Relaxed surfaces of Sr7Cu44As23 (Fm-3m)

Miller indices refer to the conventional cell with roughly a = 16.7 Å. A slab's termination, or an adsorbate's site, needn't be the most stable one. Unless it was free, the lattice is the bulk crystal's, which may come from another functional.

A (111) slab with OH added as an adsorbate (As23Cu44HOSr7), relaxed in RPBE with the first 38 atoms held:
76
Lattice="12.0377 0 0 -6.0188 10.4249 0 0 0 24.4518" pbc="T T F"
As 0 6.95 6.387
Cu -2.05 5.767 6.934
Cu 2.05 5.767 6.934
Cu 0 9.317 6.934
Cu 2.068 1.194 7.687
Cu 9.97 1.194 7.687
Cu 6.019 8.037 7.687
As -2.076 3.601 7.97
As 2.076 3.601 7.97
As -3.938 6.827 7.97
As 3.938 6.827 7.97
As -1.862 10.422 7.97
As 1.862 10.422 7.97
Cu 4.384 2.531 8.08
Cu 7.654 2.531 8.08
Cu 6.019 5.363 8.08
As 0 0 8.157
Cu 0 5.297 8.38
Cu -1.431 7.776 8.38
Cu 1.431 7.776 8.38
Cu 0 2.582 8.949
Cu -3.783 9.134 8.949
Cu 3.783 9.134 8.949
Cu 6.019 0.945 9.426
Cu 3.828 4.74 9.426
Cu 8.21 4.74 9.426
As 6.019 3.475 9.728
Cu -1.308 4.567 10.505
Cu 1.308 4.567 10.505
As 0 6.95 10.546
Cu -2.717 7.008 10.505
Cu 2.717 7.008 10.505
Cu -1.409 9.274 10.505
Cu 1.409 9.274 10.505
Sr 3.042 1.756 10.573
Sr 8.996 1.756 10.573
Sr 6.019 6.912 10.573
Cu 0 0 10.716
As 0.019 2.394 11.436
As 3.955 9.211 11.435
As -3.941 9.226 11.474
As 6.008 0.375 11.982
As 3.302 5.044 12.009
As 8.698 5.034 11.982
Cu -1.31 6.224 12.736
Cu 1.244 6.235 12.683
Cu -0.026 8.449 12.738
Cu 10.808 0.711 12.996
Cu -1.428 3.629 12.993
Cu 1.408 3.622 13.028
Cu 3.591 7.394 13.028
Cu 2.162 9.849 12.993
Cu 1.356 0.756 13.071
Sr 5.985 3.494 13.068
Cu -3.623 7.358 13.056
Cu 6.043 8.874 13.071
Cu -2.165 9.885 13.056
As 8.796 1.872 13.901
As 3.345 1.999 14.223
As 5.961 6.532 14.221
Cu -0.038 6.971 14.906
As -0.086 4.434 15.006
As -2.193 8.217 15.009
As 2.137 8.282 15.005
Cu -1.239 2.228 15.202
Cu 3.469 10.385 15.202
Sr 6.122 0.518 15.326
Cu 1.222 2.27 15.267
Sr 8.628 4.862 15.328
Sr 2.964 5.239 15.298
Cu -4.679 8.204 15.27
Cu 4.665 8.234 15.267
Cu -3.424 10.377 15.271
As -6.011 10.421 15.357
O 6.563 3.163 15.59
H 5.85 3.569 16.115

A (111) slab with OH added as an adsorbate (As23Cu44HOSr7), relaxed in RPBE with the first 38 atoms held:
76
Lattice="12.0377 0 0 -6.0188 10.4249 0 0 0 24.4518" pbc="T T F"
As 0 6.95 6.387
Cu -2.05 5.767 6.934
Cu 2.05 5.767 6.934
Cu 0 9.317 6.934
Cu 2.068 1.194 7.687
Cu 9.97 1.194 7.687
Cu 6.019 8.037 7.687
As -2.076 3.601 7.97
As 2.076 3.601 7.97
As -3.938 6.827 7.97
As 3.938 6.827 7.97
As -1.862 10.422 7.97
As 1.862 10.422 7.97
Cu 4.384 2.531 8.08
Cu 7.654 2.531 8.08
Cu 6.019 5.363 8.08
As 0 0 8.157
Cu 0 5.297 8.38
Cu -1.431 7.776 8.38
Cu 1.431 7.776 8.38
Cu 0 2.582 8.949
Cu -3.783 9.134 8.949
Cu 3.783 9.134 8.949
Cu 6.019 0.945 9.426
Cu 3.828 4.74 9.426
Cu 8.21 4.74 9.426
As 6.019 3.475 9.728
Cu -1.308 4.567 10.505
Cu 1.308 4.567 10.505
As 0 6.95 10.546
Cu -2.717 7.008 10.505
Cu 2.717 7.008 10.505
Cu -1.409 9.274 10.505
Cu 1.409 9.274 10.505
Sr 3.042 1.756 10.573
Sr 8.996 1.756 10.573
Sr 6.019 6.912 10.573
Cu 0 0 10.716
As 0 2.398 11.435
As -3.942 9.226 11.435
As 3.942 9.226 11.435
As 6.019 0.363 11.986
As 3.324 5.031 11.986
As 8.714 5.031 11.986
Cu -1.279 6.211 12.716
Cu 1.279 6.211 12.716
Cu 0 8.427 12.716
Cu 1.304 0.753 13.037
Cu 10.734 0.753 13.037
Cu -1.421 3.615 13.02
Cu 1.421 3.615 13.02
Cu -3.599 7.387 13.02
Cu 3.599 7.387 13.02
Cu 6.019 8.919 13.037
Cu -2.178 9.848 13.02
Cu 2.178 9.848 13.02
Sr 6.019 3.475 13.149
As 3.311 1.912 14.087
As 8.726 1.912 14.087
As 6.019 6.601 14.087
Cu 0 6.95 14.906
As 0 4.432 15.009
As -2.181 8.209 15.009
As 2.181 8.209 15.009
Cu -1.237 2.256 15.25
Cu 1.237 2.256 15.25
Cu -4.683 8.225 15.25
Cu 4.683 8.225 15.25
Cu -3.446 10.368 15.25
Cu 3.446 10.368 15.25
As 0 0 15.346
Sr 6.019 0.3 15.265
Sr 3.27 5.062 15.265
Sr 8.768 5.062 15.265
O 6.019 3.475 15.572
H 6.019 3.475 16.541

A (111) slab with OH added as an adsorbate (As23Cu44HOSr7), relaxed in RPBE with the first 38 atoms held:
76
Lattice="12.0377 0 0 -6.0188 10.4249 0 0 0 24.4518" pbc="T T F"
As 0 6.95 6.387
Cu -2.05 5.767 6.934
Cu 2.05 5.767 6.934
Cu 0 9.317 6.934
Cu 2.068 1.194 7.687
Cu 9.97 1.194 7.687
Cu 6.019 8.037 7.687
As -2.076 3.601 7.97
As 2.076 3.601 7.97
As -3.938 6.827 7.97
As 3.938 6.827 7.97
As -1.862 10.422 7.97
As 1.862 10.422 7.97
Cu 4.384 2.531 8.08
Cu 7.654 2.531 8.08
Cu 6.019 5.363 8.08
As 0 0 8.157
Cu 0 5.297 8.38
Cu -1.431 7.776 8.38
Cu 1.431 7.776 8.38
Cu 0 2.582 8.949
Cu -3.783 9.134 8.949
Cu 3.783 9.134 8.949
Cu 6.019 0.945 9.426
Cu 3.828 4.74 9.426
Cu 8.21 4.74 9.426
As 6.019 3.475 9.728
Cu -1.308 4.567 10.505
Cu 1.308 4.567 10.505
As 0 6.95 10.546
Cu -2.717 7.008 10.505
Cu 2.717 7.008 10.505
Cu -1.409 9.274 10.505
Cu 1.409 9.274 10.505
Sr 3.042 1.756 10.573
Sr 8.996 1.756 10.573
Sr 6.019 6.912 10.573
Cu 0 0 10.716
As 0.083 2.401 11.453
As -3.963 9.186 11.499
As 3.923 9.252 11.463
As 6.021 0.32 11.997
As 3.217 5.053 12.034
As 8.732 5.085 12.009
Cu -1.007 5.89 12.788
Cu 1.419 6.746 12.796
Cu -0.504 8.397 12.85
Cu 1.334 0.733 13.045
Cu 10.808 0.744 12.968
Cu -1.562 3.448 12.976
Sr 5.961 3.479 13.042
Cu 1.013 4.119 13.004
Cu 3.856 7.35 13.016
Cu -3.072 7.445 13.046
Cu 1.953 9.421 13.006
Cu 6.014 8.89 13.072
Cu -2.266 10.146 13.061
As 8.748 1.84 13.871
As 3.366 1.983 14.26
As 5.922 6.475 14.271
Cu -0.06 6.956 14.982
Cu 3.431 10.285 15.026
Cu 1.155 2.356 15.053
Cu -4.59 8.157 15.094
As 2.168 8.184 15.135
As -2.13 8.347 15.146
Cu 10.726 2.158 15.232
As -0.218 4.422 15.152
Cu 2.514 0.006 15.335
Sr 6.136 0.535 15.348
Sr 8.574 4.85 15.317
Sr 2.951 5.172 15.284
Cu 4.721 8.212 15.344
As 6.007 10.409 15.331
O 6.571 3.146 15.603
H 5.847 3.57 16.098

A (111) slab with N added as an adsorbate (As23Cu44NSr7), relaxed in RPBE with the first 44 atoms held:
75
Lattice="12.0377 0 0 -6.0188 10.4249 0 0 0 24.4518" pbc="T T F"
As 0 6.95 6.387
Cu -2.05 5.767 6.934
Cu 2.05 5.767 6.934
Cu 0 9.317 6.934
Cu 2.068 1.194 7.687
Cu 9.97 1.194 7.687
Cu 6.019 8.037 7.687
As -2.076 3.601 7.97
As 2.076 3.601 7.97
As -3.938 6.827 7.97
As 3.938 6.827 7.97
As -1.862 10.422 7.97
As 1.862 10.422 7.97
Cu 4.384 2.531 8.08
Cu 7.654 2.531 8.08
Cu 6.019 5.363 8.08
As 0 0 8.157
Cu 0 5.297 8.38
Cu -1.431 7.776 8.38
Cu 1.431 7.776 8.38
Cu 0 2.582 8.949
Cu -3.783 9.134 8.949
Cu 3.783 9.134 8.949
Cu 6.019 0.945 9.426
Cu 3.828 4.74 9.426
Cu 8.21 4.74 9.426
As 6.019 3.475 9.728
Cu -1.308 4.567 10.505
Cu 1.308 4.567 10.505
As 0 6.95 10.546
Cu -2.717 7.008 10.505
Cu 2.717 7.008 10.505
Cu -1.409 9.274 10.505
Cu 1.409 9.274 10.505
Sr 3.042 1.756 10.573
Sr 8.996 1.756 10.573
Sr 6.019 6.912 10.573
Cu 0 0 10.716
As 0 2.396 11.478
As -3.944 9.227 11.478
As 3.944 9.227 11.478
As 6.019 0.387 11.911
As 3.344 5.019 11.911
As 8.693 5.019 11.911
Cu -1.288 6.205 12.709
Cu 1.28 6.211 12.681
Cu 0.001 8.438 12.709
Cu 10.994 0.602 13.021
Sr 5.979 3.498 12.989
Cu -1.509 3.611 12.995
Cu 1.482 3.609 13.017
Cu -3.596 7.332 13.031
Cu 3.634 7.337 13.017
Cu -2.129 9.873 13.031
Cu 2.138 9.926 12.995
Cu 1.474 0.763 13.063
Cu 6.096 8.767 13.063
As 8.676 1.941 14.063
As 3.404 2.016 14.282
As 5.974 6.469 14.282
Cu -0.02 6.961 14.879
N 7.273 2.751 14.972
As -0.048 4.426 14.953
As -2.179 8.208 14.986
As 2.162 8.253 14.953
Cu -1.198 2.21 15.138
Cu 3.506 10.358 15.138
Cu 1.252 2.255 15.246
Cu -4.653 8.184 15.249
Cu 4.692 8.214 15.246
Cu -3.395 10.362 15.249
Sr 6.1 0.459 15.307
Sr 8.671 4.912 15.307
Sr 3.028 5.202 15.301
As 12.034 0.002 15.404

A (111) slab with N added as an adsorbate (As23Cu44NSr7), relaxed in RPBE with the first 47 atoms held:
75
Lattice="12.0377 0 0 -6.0188 10.4249 0 0 0 24.4518" pbc="T T F"
As 0 0 6.575
Sr 6.019 0.083 6.639
Sr 3.081 5.171 6.639
Sr 8.956 5.171 6.639
Cu -1.242 2.255 6.742
Cu 1.242 2.255 6.742
Cu -4.687 8.222 6.742
Cu 4.687 8.222 6.742
Cu -3.445 10.373 6.742
Cu 3.445 10.373 6.742
As 0 4.444 7.048
Cu 0 6.95 7.001
As -2.17 8.203 7.048
As 2.17 8.203 7.048
As 3.478 2.008 7.603
As 8.56 2.008 7.603
As 6.019 6.409 7.603
Cu 1.315 0.759 8.894
Cu 10.723 0.759 8.894
Cu 6.019 8.907 8.894
Sr 6.019 3.475 9.021
Cu -1.55 3.569 8.961
Cu 1.55 3.569 8.961
Cu -3.704 7.298 8.961
Cu 3.704 7.298 8.961
Cu -2.153 9.983 8.961
Cu 2.153 9.983 8.961
Cu -1.308 6.195 9.146
Cu 1.308 6.195 9.146
Cu 0 8.46 9.146
As 6.019 0.387 10.04
As 3.344 5.019 10.04
As 8.693 5.019 10.04
As 0 2.396 10.474
As -3.944 9.227 10.474
As 3.944 9.227 10.474
Cu 0 0 11.236
Sr 3.042 1.756 11.379
Sr 8.996 1.756 11.379
Cu -1.308 4.567 11.447
Cu 1.308 4.567 11.447
As 0 6.95 11.406
Sr 6.019 6.912 11.379
Cu -2.717 7.008 11.447
Cu 2.717 7.008 11.447
Cu -1.409 9.274 11.447
Cu 1.409 9.274 11.447
As 6.019 3.393 12.544
Cu 3.803 4.794 12.574
Cu 8.234 4.794 12.574
Cu 6.019 0.813 12.899
Cu 0 2.681 13.018
Cu -3.649 9.073 12.964
Cu 3.649 9.073 12.964
Cu -1.361 7.761 13.537
Cu 1.361 7.761 13.537
Cu 0 5.351 13.611
As 6.019 10.014 13.628
Cu 6.019 5.363 13.944
Cu 4.231 2.525 13.987
Cu 7.807 2.525 13.987
As -2.055 3.761 13.979
As 2.055 3.761 13.979
As -3.909 6.81 14.044
As 3.909 6.81 14.044
As 3.987 0.048 14.147
As 8.051 0.048 14.147
Cu 1.939 1.381 14.508
Cu 10.099 1.381 14.508
Cu 6.019 7.833 14.535
N 0 1.125 14.632
Cu 0 9.439 14.917
Cu -2.003 5.865 15.131
Cu 2.003 5.865 15.131
As 0 7.106 15.631

A (111) slab with O added as an adsorbate (As23Cu44OSr7), relaxed in RPBE with the first 44 atoms held:
75
Lattice="12.0377 0 0 -6.0188 10.4249 0 0 0 24.4518" pbc="T T F"
As 0 6.95 6.387
Cu -2.05 5.767 6.934
Cu 2.05 5.767 6.934
Cu 0 9.317 6.934
Cu 2.068 1.194 7.687
Cu 9.97 1.194 7.687
Cu 6.019 8.037 7.687
As -2.076 3.601 7.97
As 2.076 3.601 7.97
As -3.938 6.827 7.97
As 3.938 6.827 7.97
As -1.862 10.422 7.97
As 1.862 10.422 7.97
Cu 4.384 2.531 8.08
Cu 7.654 2.531 8.08
Cu 6.019 5.363 8.08
As 0 0 8.157
Cu 0 5.297 8.38
Cu -1.431 7.776 8.38
Cu 1.431 7.776 8.38
Cu 0 2.582 8.949
Cu -3.783 9.134 8.949
Cu 3.783 9.134 8.949
Cu 6.019 0.945 9.426
Cu 3.828 4.74 9.426
Cu 8.21 4.74 9.426
As 6.019 3.475 9.728
Cu -1.308 4.567 10.505
Cu 1.308 4.567 10.505
As 0 6.95 10.546
Cu -2.717 7.008 10.505
Cu 2.717 7.008 10.505
Cu -1.409 9.274 10.505
Cu 1.409 9.274 10.505
Sr 3.042 1.756 10.573
Sr 8.996 1.756 10.573
Sr 6.019 6.912 10.573
Cu 0 0 10.716
As 0 2.396 11.478
As -3.944 9.227 11.478
As 3.944 9.227 11.478
As 6.019 0.387 11.911
As 3.344 5.019 11.911
As 8.693 5.019 11.911
Cu -1.28 6.193 12.712
Cu 1.284 6.209 12.687
Cu 0.015 8.437 12.712
Cu 11.018 0.589 13.024
Sr 5.972 3.502 12.956
Cu -1.494 3.597 13
Cu 1.487 3.607 13.013
Cu -3.582 7.341 13.032
Cu 3.639 7.334 13.013
Cu -2.13 9.856 13.032
Cu 2.157 9.92 13
Cu 1.495 0.761 13.064
Cu 6.107 8.75 13.064
As 8.743 1.902 14.035
As 3.408 2.017 14.293
As 5.976 6.465 14.293
O 7.224 2.779 14.921
Cu -0.021 6.962 14.892
As -0.041 4.443 14.959
As -2.172 8.204 15.005
As 2.151 8.239 14.959
Cu -1.212 2.22 15.19
Cu 1.239 2.26 15.241
Cu 4.681 8.222 15.241
Cu 3.49 10.365 15.19
Sr 6.115 0.43 15.255
Sr 8.704 4.914 15.255
Sr 3.02 5.206 15.304
Cu -4.649 8.18 15.26
Cu -3.39 10.361 15.26
As -6.007 10.418 15.369

A (111) slab with H added as an adsorbate (As23Cu44HSr7), relaxed in RPBE with the first 38 atoms held:
75
Lattice="12.0377 0 0 -6.0188 10.4249 0 0 0 24.4518" pbc="T T F"
As 0 6.95 6.387
Cu -2.05 5.767 6.934
Cu 2.05 5.767 6.934
Cu 0 9.317 6.934
Cu 2.068 1.194 7.687
Cu 9.97 1.194 7.687
Cu 6.019 8.037 7.687
As -2.076 3.601 7.97
As 2.076 3.601 7.97
As -3.938 6.827 7.97
As 3.938 6.827 7.97
As -1.862 10.422 7.97
As 1.862 10.422 7.97
Cu 4.384 2.531 8.08
Cu 7.654 2.531 8.08
Cu 6.019 5.363 8.08
As 0 0 8.157
Cu 0 5.297 8.38
Cu -1.431 7.776 8.38
Cu 1.431 7.776 8.38
Cu 0 2.582 8.949
Cu -3.783 9.134 8.949
Cu 3.783 9.134 8.949
Cu 6.019 0.945 9.426
Cu 3.828 4.74 9.426
Cu 8.21 4.74 9.426
As 6.019 3.475 9.728
Cu -1.308 4.567 10.505
Cu 1.308 4.567 10.505
As 0 6.95 10.546
Cu -2.717 7.008 10.505
Cu 2.717 7.008 10.505
Cu -1.409 9.274 10.505
Cu 1.409 9.274 10.505
Sr 3.042 1.756 10.573
Sr 8.996 1.756 10.573
Sr 6.019 6.912 10.573
Cu 0 0 10.716
As 0.013 2.356 11.491
As -3.928 9.219 11.522
As 3.983 9.235 11.489
As 6.053 0.385 11.968
As 3.336 5.016 11.998
As 8.711 4.989 11.966
Cu 1.281 6.253 12.639
Cu -1.334 6.246 12.723
Cu -0.092 8.46 12.721
Sr 6.026 3.467 12.957
Cu -1.423 3.634 13.016
Cu 1.389 3.664 13.015
Cu 3.623 7.366 13.02
Cu 2.149 9.792 13.01
Cu 1.344 0.729 13.124
Cu 10.709 0.767 13.06
Cu -3.829 7.26 13.051
Cu 6.052 8.89 13.124
Cu -2.19 10.123 13.058
As 8.6 1.99 14.302
As 3.532 1.898 14.483
As 6.123 6.424 14.454
As -1.924 8.056 14.573
Cu 0.175 6.844 14.896
As 2.245 8.182 15.043
As 0.037 4.384 15.058
Cu 1.263 2.24 15.234
Cu -1.256 2.281 15.246
Cu 3.409 10.366 15.231
As 11.947 0.052 15.287
Sr 3.135 5.132 15.272
Cu 4.713 8.214 15.253
Sr 9.032 5.183 15.352
Cu -4.656 8.213 15.432
Cu -3.427 10.345 15.442
Sr 0.031 10.424 15.355
H -3.764 9.113 16.482

A (111) slab with H added as an adsorbate (As23Cu44HSr7), relaxed in RPBE with the first 36 atoms held:
75
Lattice="12.0377 0 0 -6.0188 10.4249 0 0 0 24.4518" pbc="T T F"
As 0 0 6.575
Sr 6.019 0.083 6.639
Sr 3.081 5.171 6.639
Sr 8.956 5.171 6.639
Cu -1.242 2.255 6.742
Cu 1.242 2.255 6.742
Cu -4.687 8.222 6.742
Cu 4.687 8.222 6.742
Cu -3.445 10.373 6.742
Cu 3.445 10.373 6.742
As 0 4.444 7.048
Cu 0 6.95 7.001
As -2.17 8.203 7.048
As 2.17 8.203 7.048
As 3.478 2.008 7.603
As 8.56 2.008 7.603
As 6.019 6.409 7.603
Cu 1.315 0.759 8.894
Cu 10.723 0.759 8.894
Cu 6.019 8.907 8.894
Sr 6.019 3.475 9.021
Cu -1.55 3.569 8.961
Cu 1.55 3.569 8.961
Cu -3.704 7.298 8.961
Cu 3.704 7.298 8.961
Cu -2.153 9.983 8.961
Cu 2.153 9.983 8.961
Cu -1.308 6.195 9.146
Cu 1.308 6.195 9.146
Cu 0 8.46 9.146
As 6.019 0.387 10.04
As 3.344 5.019 10.04
As 8.693 5.019 10.04
As 0 2.396 10.474
As -3.944 9.227 10.474
As 3.944 9.227 10.474
Sr 3.09 1.784 11.176
Sr 8.948 1.784 11.176
Sr 6.019 6.858 11.176
As 0 6.95 11.31
Cu 0 0 11.549
Cu -1.295 4.624 11.549
Cu 1.294 4.623 11.549
Cu -2.662 6.992 11.549
Cu 2.662 6.992 11.549
Cu -1.368 9.234 11.549
Cu 1.368 9.234 11.549
As 6.019 3.475 12.417
Cu 6.019 0.867 12.598
Cu 3.76 4.779 12.598
Cu 8.278 4.779 12.599
Cu 0 2.294 12.926
Cu -4.032 9.278 12.926
Cu 4.032 9.278 12.926
As 4.061 0.036 13.911
As 7.976 0.036 13.912
Cu 4.335 2.503 13.873
Cu 7.703 2.503 13.873
As 2.062 3.499 13.911
As 9.976 3.499 13.911
Cu 0 4.74 13.917
Cu 6.019 5.419 13.873
As 4.019 6.89 13.912
As 8.018 6.89 13.911
Cu -1.914 8.055 13.917
Cu 1.914 8.055 13.917
Cu 2.043 1.179 14.26
Cu 9.995 1.179 14.261
Cu 6.019 8.066 14.261
As 0 0 14.411
Cu -2.118 5.727 14.696
Cu 2.118 5.727 14.696
Cu 0 9.396 14.696
As 0 6.95 15.118
H 0 6.95 16.651

A (111) slab with OH added as an adsorbate (As23Cu44HOSr7), relaxed in RPBE with the first 44 atoms held:
76
Lattice="12.0377 0 0 -6.0188 10.4249 0 0 0 24.4518" pbc="T T F"
As 0 6.95 6.387
Cu -2.05 5.767 6.934
Cu 2.05 5.767 6.934
Cu 0 9.317 6.934
Cu 2.068 1.194 7.687
Cu 9.97 1.194 7.687
Cu 6.019 8.037 7.687
As -2.076 3.601 7.97
As 2.076 3.601 7.97
As -3.938 6.827 7.97
As 3.938 6.827 7.97
As -1.862 10.422 7.97
As 1.862 10.422 7.97
Cu 4.384 2.531 8.08
Cu 7.654 2.531 8.08
Cu 6.019 5.363 8.08
As 0 0 8.157
Cu 0 5.297 8.38
Cu -1.431 7.776 8.38
Cu 1.431 7.776 8.38
Cu 0 2.582 8.949
Cu -3.783 9.134 8.949
Cu 3.783 9.134 8.949
Cu 6.019 0.945 9.426
Cu 3.828 4.74 9.426
Cu 8.21 4.74 9.426
As 6.019 3.475 9.728
Cu -1.308 4.567 10.505
Cu 1.308 4.567 10.505
As 0 6.95 10.546
Cu -2.717 7.008 10.505
Cu 2.717 7.008 10.505
Cu -1.409 9.274 10.505
Cu 1.409 9.274 10.505
Sr 3.042 1.756 10.573
Sr 8.996 1.756 10.573
Sr 6.019 6.912 10.573
Cu 0 0 10.716
As 0 2.396 11.478
As -3.944 9.227 11.478
As 3.944 9.227 11.478
As 6.019 0.387 11.911
As 3.344 5.019 11.911
As 8.693 5.019 11.911
Cu -1.315 6.225 12.726
Cu 1.263 6.216 12.665
Cu -0.021 8.451 12.726
Cu 10.807 0.711 13.007
Cu -1.459 3.64 13.001
Cu 1.457 3.612 13.012
Cu -3.646 7.328 13.035
Cu 3.614 7.358 13.011
Cu -2.148 9.912 13.035
Cu 2.14 9.876 13.001
Cu 1.358 0.753 13.067
Sr 5.999 3.485 13.067
Cu 6.045 8.873 13.067
As 8.793 1.874 13.918
As 3.359 1.997 14.219
As 5.967 6.517 14.217
Cu -0.025 6.964 14.888
As -0.07 4.437 14.977
As -2.18 8.205 14.962
As 2.141 8.269 14.976
Cu -1.228 2.228 15.197
Cu -3.417 10.367 15.25
Cu 3.476 10.377 15.199
Sr 6.118 0.512 15.322
Cu 1.23 2.265 15.253
Sr 8.629 4.864 15.323
Sr 2.981 5.229 15.276
Cu -4.67 8.199 15.252
Cu 4.67 8.228 15.251
As -6.003 10.416 15.363
O 6.564 3.153 15.597
H 5.849 3.561 16.119

A (111) slab with OH added as an adsorbate (As23Cu44HOSr7), relaxed in RPBE with the first 44 atoms held:
76
Lattice="12.0377 0 0 -6.0188 10.4249 0 0 0 24.4518" pbc="T T F"
As 0 6.95 6.387
Cu -2.05 5.767 6.934
Cu 2.05 5.767 6.934
Cu 0 9.317 6.934
Cu 2.068 1.194 7.687
Cu 9.97 1.194 7.687
Cu 6.019 8.037 7.687
As -2.076 3.601 7.97
As 2.076 3.601 7.97
As -3.938 6.827 7.97
As 3.938 6.827 7.97
As -1.862 10.422 7.97
As 1.862 10.422 7.97
Cu 4.384 2.531 8.08
Cu 7.654 2.531 8.08
Cu 6.019 5.363 8.08
As 0 0 8.157
Cu 0 5.297 8.38
Cu -1.431 7.776 8.38
Cu 1.431 7.776 8.38
Cu 0 2.582 8.949
Cu -3.783 9.134 8.949
Cu 3.783 9.134 8.949
Cu 6.019 0.945 9.426
Cu 3.828 4.74 9.426
Cu 8.21 4.74 9.426
As 6.019 3.475 9.728
Cu -1.308 4.567 10.505
Cu 1.308 4.567 10.505
As 0 6.95 10.546
Cu -2.717 7.008 10.505
Cu 2.717 7.008 10.505
Cu -1.409 9.274 10.505
Cu 1.409 9.274 10.505
Sr 3.042 1.756 10.573
Sr 8.996 1.756 10.573
Sr 6.019 6.912 10.573
Cu 0 0 10.716
As 0 2.396 11.478
As -3.944 9.227 11.478
As 3.944 9.227 11.478
As 6.019 0.387 11.911
As 3.344 5.019 11.911
As 8.693 5.019 11.911
Cu -1.288 6.206 12.704
Cu 1.288 6.206 12.704
Cu 0 8.438 12.704
Cu 1.306 0.754 13.046
Cu 10.732 0.754 13.046
Cu -1.46 3.616 13.016
Cu 1.46 3.616 13.016
Cu -3.617 7.353 13.016
Cu 3.617 7.353 13.016
Cu 6.019 8.917 13.046
Cu -2.157 9.881 13.016
Cu 2.157 9.881 13.016
Sr 6.019 3.475 13.152
As 3.32 1.917 14.099
As 8.717 1.917 14.099
As 6.019 6.591 14.099
Cu 0 6.95 14.89
As 0 4.439 14.978
As -2.174 8.205 14.978
As 2.174 8.205 14.978
Cu -1.235 2.259 15.243
Cu 1.235 2.259 15.243
Cu -4.68 8.226 15.243
Cu 4.68 8.226 15.243
Cu -3.445 10.365 15.243
Cu 3.445 10.365 15.243
Sr 6.019 0.302 15.259
Sr 3.271 5.061 15.259
Sr 8.766 5.061 15.259
As 0 0 15.359
O 6.019 3.475 15.575
H 6.019 3.475 16.544
